Relaxed structures: Hf2PtGe2

Films of Hf2PtGe2 with (010) faces were cut to different thicknesses. Each has the bulk's composition, and bare surfaces. Indices refer to the conventional cell of the ordered crystal (C2/m). The in-plane lattice was held at the bulk's, and all atoms relaxed.

Hf2PtGe2 (C2/m), relaxed in PBEsol:
{"group": "C2/m", "cell": {"a": 9.956, "b": 4.036, "c": 9.72, "beta": 116.98}, "sites": [["Ge", "4i", 0.0451, 0.5, 0.3904], ["Ge", "4i", 0.1399, 0.5, 0.054], ["Hf", "4i", 0.0089, 0, 0.183], ["Hf", "4i", 0.1808, 0, 0.6037], ["Pt", "4i", 0.2133, 0.5, 0.8322]]}

The (010) surface of Hf2PtGe2 (C2/m), 4.0 Å film, relaxed in r2SCAN:
20
Lattice="9.8344 0.0036 0 -4.5664 8.9112 0 0 0 15.0178" pbc="T T F"
Ge 0.015 1.725 6.09
Ge 5.253 7.189 6.09
Ge 3.645 0.303 6.288
Ge 1.623 8.612 6.288
Pt 7.279 2.218 6.384
Pt -2.011 6.697 6.384
Hf 2.366 2.773 6.959
Hf 2.902 6.142 6.959
Hf -0.782 4.334 7.153
Hf 6.05 4.581 7.153
Hf 8.333 0.125 7.865
Hf -3.065 8.789 7.865
Hf 5.185 1.686 8.059
Hf 0.083 7.229 8.059
Pt 0.272 2.241 8.634
Pt 4.996 6.674 8.634
Ge 3.906 4.157 8.729
Ge 1.362 4.758 8.729
Ge 7.536 2.734 8.928
Ge -2.268 6.181 8.928

The (010) surface of Hf2PtGe2 (C2/m), 4.0 Å film, relaxed in PBEsol:
20
Lattice="9.7203 0 0 -4.5167 8.8722 0 0 0 15.0178" pbc="T T F"
Ge 0.012 1.673 6.113
Ge 5.191 7.199 6.113
Ge 3.582 0.288 6.253
Ge 1.621 8.584 6.253
Pt 7.195 2.18 6.383
Pt -1.991 6.693 6.383
Hf 2.355 2.772 6.982
Hf 2.849 6.1 6.982
Hf -0.757 4.332 7.097
Hf 5.961 4.54 7.097
Hf 8.219 0.104 7.92
Hf -3.016 8.769 7.92
Hf 5.107 1.664 8.036
Hf 0.097 7.208 8.036
Pt 0.267 2.257 8.635
Pt 4.936 6.616 8.635
Ge 3.879 4.148 8.764
Ge 1.324 4.724 8.764
Ge 7.45 2.763 8.905
Ge -2.246 6.11 8.905

The (010) surface of Hf2PtGe2 (C2/m), 6.1 Å film, relaxed in r2SCAN:
30
Lattice="9.8344 0.0036 0 -4.5664 8.9112 0 0 0 17.0356" pbc="T T F"
Ge -0.129 1.429 6.017
Ge 5.397 7.485 6.017
Pt 7.201 2.121 6.43
Pt -1.933 6.794 6.43
Ge 3.634 0.217 6.519
Ge 1.634 8.698 6.519
Hf -0.612 4.319 6.631
Hf 5.88 4.596 6.631
Hf 2.351 2.747 6.767
Hf 2.917 6.168 6.767
Hf 8.16 0.176 8.518
Hf 5.065 1.617 8.518
Pt 0.291 2.23 8.518
Ge 7.56 3.188 8.518
Ge 3.963 4.134 8.518
Ge 1.305 4.781 8.518
Ge -2.292 5.727 8.518
Pt 4.977 6.685 8.518
Hf 0.203 7.297 8.518
Hf -2.892 8.739 8.518
Hf 2.351 2.747 10.269
Hf 2.917 6.168 10.269
Hf -0.612 4.319 10.405
Hf 5.88 4.596 10.405
Ge 3.634 0.217 10.516
Ge 1.634 8.698 10.516
Pt 7.201 2.121 10.605
Pt -1.933 6.794 10.605
Ge -0.129 1.429 11.019
Ge 5.397 7.485 11.019

The (010) surface of Hf2PtGe2 (C2/m), 6.1 Å film, relaxed in PBEsol:
30
Lattice="9.7203 0 0 -4.5167 8.8722 0 0 0 17.0356" pbc="T T F"
Ge -0.118 1.415 6.04
Ge 5.322 7.457 6.04
Pt 7.113 2.098 6.416
Pt -1.91 6.774 6.416
Ge 3.579 0.225 6.525
Ge 1.624 8.648 6.525
Hf -0.614 4.314 6.627
Hf 5.818 4.559 6.627
Hf 2.338 2.735 6.784
Hf 2.866 6.137 6.784
Hf 8.072 0.153 8.518
Hf 4.999 1.61 8.518
Pt 0.254 2.244 8.518
Ge 7.456 3.158 8.518
Ge 3.917 4.131 8.518
Ge 1.287 4.741 8.518
Ge -2.253 5.715 8.518
Pt 4.95 6.629 8.518
Hf 0.205 7.262 8.518
Hf -2.868 8.719 8.518
Hf 2.338 2.735 10.252
Hf 2.866 6.137 10.252
Hf -0.614 4.314 10.408
Hf 5.818 4.559 10.408
Ge 3.579 0.225 10.51
Ge 1.624 8.648 10.51
Pt 7.113 2.098 10.62
Pt -1.91 6.774 10.62
Ge -0.118 1.415 10.995
Ge 5.322 7.457 10.995

The (010) surface of Hf2PtGe2 (C2/m), 8.1 Å film, relaxed in r2SCAN:
40
Lattice="9.8344 0.0036 0 -4.5664 8.9112 0 0 0 19.0535" pbc="T T F"
Ge -0.108 1.432 6.119
Ge 5.376 7.482 6.119
Ge 3.619 0.272 6.431
Ge 1.649 8.643 6.431
Pt 7.204 2.081 6.46
Pt -1.936 6.834 6.46
Hf -0.546 4.412 6.637
Hf 5.814 4.503 6.637
Hf 2.414 2.815 6.781
Hf 2.854 6.099 6.781
Hf 8.136 0.009 8.431
Hf 5.124 1.619 8.446
Hf 0.144 7.296 8.446
Hf -2.868 8.906 8.431
Pt 0.338 2.456 8.496
Ge 7.671 3.218 8.517
Ge -2.403 5.696 8.517
Pt 4.93 6.459 8.496
Ge 3.963 4.084 8.635
Ge 1.305 4.83 8.635
Ge 3.588 0.375 10.419
Ge 1.679 8.54 10.419
Ge -0.12 1.241 10.536
Ge 5.388 7.674 10.536
Pt 7.213 2.004 10.557
Hf 2.427 2.84 10.607
Hf -0.585 4.45 10.623
Hf 5.853 4.465 10.623
Hf 2.841 6.075 10.607
Pt -1.945 6.911 10.557
Hf 5.137 1.644 12.272
Hf 0.131 7.271 12.272
Hf 8.097 0.048 12.417
Hf -2.829 8.867 12.417
Pt 0.347 2.378 12.593
Ge 3.932 4.187 12.623
Ge 1.336 4.727 12.623
Pt 4.921 6.537 12.593
Ge 7.659 3.027 12.935
Ge -2.391 5.888 12.935

The (010) surface of Hf2PtGe2 (C2/m), 8.1 Å film, relaxed in PBEsol:
40
Lattice="9.7203 0 0 -4.5167 8.8722 0 0 0 19.0535" pbc="T T F"
Ge -0.086 1.425 6.133
Ge 5.289 7.447 6.133
Ge 3.572 0.282 6.418
Pt 7.132 2.043 6.442
Pt -1.928 6.829 6.442
Ge 1.632 8.59 6.418
Hf -0.545 4.423 6.652
Hf 5.748 4.449 6.652
Hf 2.398 2.8 6.817
Hf 2.805 6.073 6.817
Hf 8.051 0.016 8.43
Hf 5.059 1.616 8.433
Hf 0.145 7.257 8.433
Hf -2.847 8.856 8.43
Pt 0.303 2.455 8.499
Ge 7.539 3.194 8.51
Ge -2.335 5.678 8.51
Pt 4.9 6.417 8.499
Ge 3.909 4.074 8.662
Ge 1.294 4.798 8.662
Ge 3.553 0.362 10.392
Ge 1.651 8.511 10.392
Ge -0.077 1.242 10.544
Ge 5.281 7.63 10.544
Pt 7.159 1.981 10.555
Hf 2.403 2.821 10.62
Hf -0.589 4.42 10.624
Hf 5.793 4.452 10.624
Hf 2.801 6.052 10.62
Pt -1.955 6.891 10.555
Hf 5.064 1.636 12.236
Hf 0.14 7.236 12.236
Hf 8.007 0.013 12.402
Hf -2.803 8.859 12.402
Pt 0.33 2.393 12.612
Ge 3.89 4.154 12.635
Ge 1.313 4.718 12.635
Pt 4.873 6.479 12.612
Ge 7.548 3.011 12.92
Ge -2.344 5.861 12.92
